Relaxed crystal structures

C4N5S3Cl3 (P21/m), relaxed in r2SCAN+D4:
{"group": "P2_1/m", "cell": {"a": 8.655, "b": 6.758, "c": 9.376, "beta": 111.15}, "sites": [["C", "2e", 0.0516, 0.25, 0.375], ["C", "2e", 0.1312, 0.25, 0.6772], ["C", "2e", 0.2533, 0.25, 0.6058], ["C", "2e", 0.9286, 0.25, 0.4475], ["N", "2e", 0.1963, 0.25, 0.8296], ["N", "2e", 0.2109, 0.25, 0.4527], ["N", "2e", 0.4091, 0.25, 0.7056], ["N", "2e", 0.9668, 0.25, 0.5953], ["N", "2e", 0.9876, 0.25, 0.2182], ["S", "2e", 0.0779, 0.25, 0.1056], ["S", "2e", 0.3954, 0.25, 0.8732], ["S", "2e", 0.7234, 0.25, 0.319], ["Cl", "2e", 0.5989, 0.25, 0.4618], ["Cl", "4f", 0.2508, 0.0162, 0.1618]]}

C3O3N3Cl3 (R-3c), relaxed in r2SCAN+D4:
{"group": "R-3c", "cell": {"a": 8.318, "c": 19.885}, "sites": [["N", "18e", 0.1612, 0, 0.25], ["Cl", "18e", 0.3644, 0, 0.25], ["O", "18e", 0.6825, 0, 0.25], ["C", "18e", 0.8267, 0, 0.25]]}

(C4H8O2)(Cl2) (C2/m), relaxed in HSE06+D3:
{"group": "C2/m", "cell": {"a": 9.29, "b": 8.77, "c": 4.109, "beta": 92.79}, "sites": [["O", "4i", 0.1289, 0, 0.192], ["Cl", "4i", 0.3972, 0, 0.4087], ["C", "8j", 0.0811, 0.1326, 0.0225], ["H", "8j", 0.1176, 0.2306, 0.167], ["H", "8j", 0.1296, 0.137, 0.785]]}

C3O3N3Cl3 (C2/c), relaxed in r2SCAN+D4:
{"group": "C2/c", "cell": {"a": 13.14, "b": 8.377, "c": 8.091, "beta": 122.31}, "sites": [["C", "4e", 0, 0.0106, 0.25], ["C", "8f", 0.0897, 0.2475, 0.921], ["O", "4e", 0, 0.1539, 0.25], ["O", "8f", 0.1651, 0.3186, 0.0629], ["N", "4e", 0, 0.6784, 0.25], ["N", "8f", 0.082, 0.0814, 0.91], ["Cl", "4e", 0, 0.4767, 0.25], ["Cl", "8f", 0.1874, 0.0201, 0.6092]]}

C3O3N3Cl3 (C2/c), relaxed in HSE06+D3:
{"group": "C2/c", "cell": {"a": 13.39, "b": 8.364, "c": 8.357, "beta": 124.13}, "sites": [["C", "4e", 0, 0.012, 0.25], ["C", "8f", 0.0891, 0.2451, 0.92], ["O", "4e", 0, 0.1549, 0.25], ["O", "8f", 0.1641, 0.316, 0.0616], ["N", "4e", 0, 0.6805, 0.25], ["N", "8f", 0.0823, 0.0793, 0.9093], ["Cl", "4e", 0, 0.4797, 0.25], ["Cl", "8f", 0.1862, 0.0216, 0.6084]]}

C3O3N3Cl3 (Cmcm), relaxed in r2SCAN+D4:
{"group": "Cmcm", "cell": {"a": 14.484, "b": 8.32, "c": 6.406}, "sites": [["O", "4c", 0, 0.5269, 0.25], ["C", "4c", 0, 0.3823, 0.25], ["N", "4c", 0, 0.0488, 0.25], ["Cl", "4c", 0, 0.8454, 0.25], ["O", "8g", 0.1578, 0.0501, 0.25], ["C", "8g", 0.0866, 0.1232, 0.25], ["N", "8g", 0.0803, 0.2902, 0.25], ["Cl", "8g", 0.1815, 0.391, 0.25]]}

C3O3N3Cl3 (Pbcn), relaxed in r2SCAN+D4:
{"group": "Pbcn", "cell": {"a": 14.078, "b": 8.289, "c": 6.519}, "sites": [["O", "4c", 0, 0.5198, 0.25], ["C", "4c", 0, 0.3748, 0.25], ["N", "4c", 0, 0.0404, 0.25], ["Cl", "4c", 0, 0.8364, 0.25], ["O", "8d", 0.153, 0.0429, 0.3682], ["C", "8d", 0.0849, 0.1154, 0.3071], ["N", "8d", 0.0812, 0.2822, 0.2837], ["Cl", "8d", 0.183, 0.3837, 0.3295]]}
